Relaxed structures from a DFT study of gaseous BMe2(CH2tBu); name: dimethyl(neopentyl)borane

They can include metastable forms and fragments. An ion may have rearranged or come apart. Learned potentials proposed many of the starting structures.

The neutral form of BMe2(CH2tBu) (1 B, 7 C and 17 H atoms, singlet), relaxed in ωB97X-D3(BJ):
25
pbc="F F F"
B 0.472 -1.507 0.13
C -0.035 -1.968 -1.291
H 0.552 -2.806 -1.7
H -0.124 -1.185 -2.056
H -1.058 -2.364 -1.132
C 1.249 -2.576 0.996
H 1.299 -2.355 2.073
H 2.292 -2.584 0.62
H 0.876 -3.604 0.852
C -0.393 2.308 1.082
C -0.303 1.148 0.075
C 0.661 1.555 -1.05
C -1.708 0.894 -0.494
C 0.23 -0.1 0.809
H -1.078 2.059 1.91
H -0.764 3.227 0.6
H 0.595 2.529 1.519
H 0.757 0.766 -1.811
H 0.313 2.47 -1.556
H 1.667 1.757 -0.646
H -1.708 0.105 -1.258
H -2.403 0.591 0.306
H -2.111 1.809 -0.959
H 1.172 0.167 1.328
H -0.453 -0.337 1.653

The cation of BMe2(CH2tBu) (1 B, 7 C and 17 H atoms, charge +1, doublet), relaxed in ωB97X-D3(BJ):
25
pbc="F F F"
B -1.168 0.739 0.811
C -0.642 2.05 1.414
H -1.467 2.78 1.296
H 0.262 2.487 0.974
H -0.494 1.914 2.5
C -2.262 -0.262 1.211
H -2.203 -0.45 2.297
H -2.297 -1.218 0.675
H -3.222 0.263 1.032
C 1.866 0.25 0.121
C 0.73 -0.451 -0.627
C 1.156 -0.634 -2.142
C 0.429 -1.828 -0.032
C -0.491 0.409 -0.841
H 2.077 1.247 -0.294
H 1.637 0.355 1.194
H 2.785 -0.349 0.047
H 2.062 -1.261 -2.117
H 1.403 0.325 -2.619
H 0.384 -1.152 -2.727
H 0.173 -1.757 1.037
H 1.32 -2.468 -0.107
H -0.394 -2.333 -0.56
H -1.343 -0.082 -1.332
H -0.301 1.427 -1.21

The neutral form of BMe(CH2tBu) (1 B, 6 C and 14 H atoms, doublet), relaxed in ωB97X-D3(BJ):
21
pbc="F F F"
B -0.339 1.76 -0.369
C -0.843 2.907 -1.289
H -1.723 2.635 -1.9
H -1.041 3.858 -0.771
H -0.013 3.11 -1.995
C 1.731 -0.559 0.175
C 0.22 -0.759 0.358
C -0.155 -2.199 -0.023
C -0.158 -0.503 1.823
C -0.538 0.228 -0.555
H 2.028 -0.733 -0.873
H 2.023 0.469 0.446
H 2.304 -1.256 0.809
H 0.107 -2.412 -1.073
H 0.374 -2.928 0.613
H -1.238 -2.37 0.095
H 0.375 -1.195 2.495
H -1.241 -0.644 1.981
H 0.097 0.528 2.117
H -1.633 0.075 -0.444
H -0.337 -0.011 -1.62

The cation of BMe(CH2tBu) (1 B, 6 C and 14 H atoms, charge +1, singlet), relaxed in ωB97X-D3(BJ):
21
pbc="F F F"
B -0.652 1.359 -0.863
C -0.479 2.835 -0.865
H -1.33 3.318 -1.38
H -0.427 3.218 0.17
H 0.454 3.108 -1.393
C 1.57 -0.372 -0.08
C 0.118 -0.768 0.224
C -0.053 -2.288 0.141
C -0.302 -0.254 1.607
C -0.817 -0.111 -0.861
H 1.878 -0.701 -1.085
H 1.722 0.723 -0.012
H 2.255 -0.832 0.647
H 0.235 -2.672 -0.85
H 0.587 -2.776 0.892
H -1.094 -2.586 0.34
H 0.323 -0.707 2.391
H -1.351 -0.502 1.83
H -0.179 0.842 1.696
H -1.882 -0.35 -0.674
H -0.577 -0.485 -1.876

The anion of BMe(CH2tBu) (1 B, 6 C and 14 H atoms, charge -1, singlet), relaxed in ωB97X-D3(BJ):
21
pbc="F F F"
B -1.687 0.924 -0.349
C -2.145 2.402 0.073
H -3.21 2.645 -0.062
H -1.84 2.702 1.105
H -1.584 3.063 -0.627
C 0.861 -0.659 -1.527
C 0.539 -0.651 -0.027
C -0.296 -1.891 0.314
C 1.851 -0.686 0.774
C -0.262 0.627 0.317
H 1.477 0.218 -1.8
H 1.414 -1.572 -1.817
H -0.079 -0.6 -2.1
H -1.258 -1.839 -0.221
H -0.516 -1.929 1.396
H 0.235 -2.822 0.038
H 2.443 -1.592 0.544
H 1.648 -0.678 1.86
H 2.475 0.196 0.545
H -0.467 0.629 1.414
H 0.4 1.512 0.148
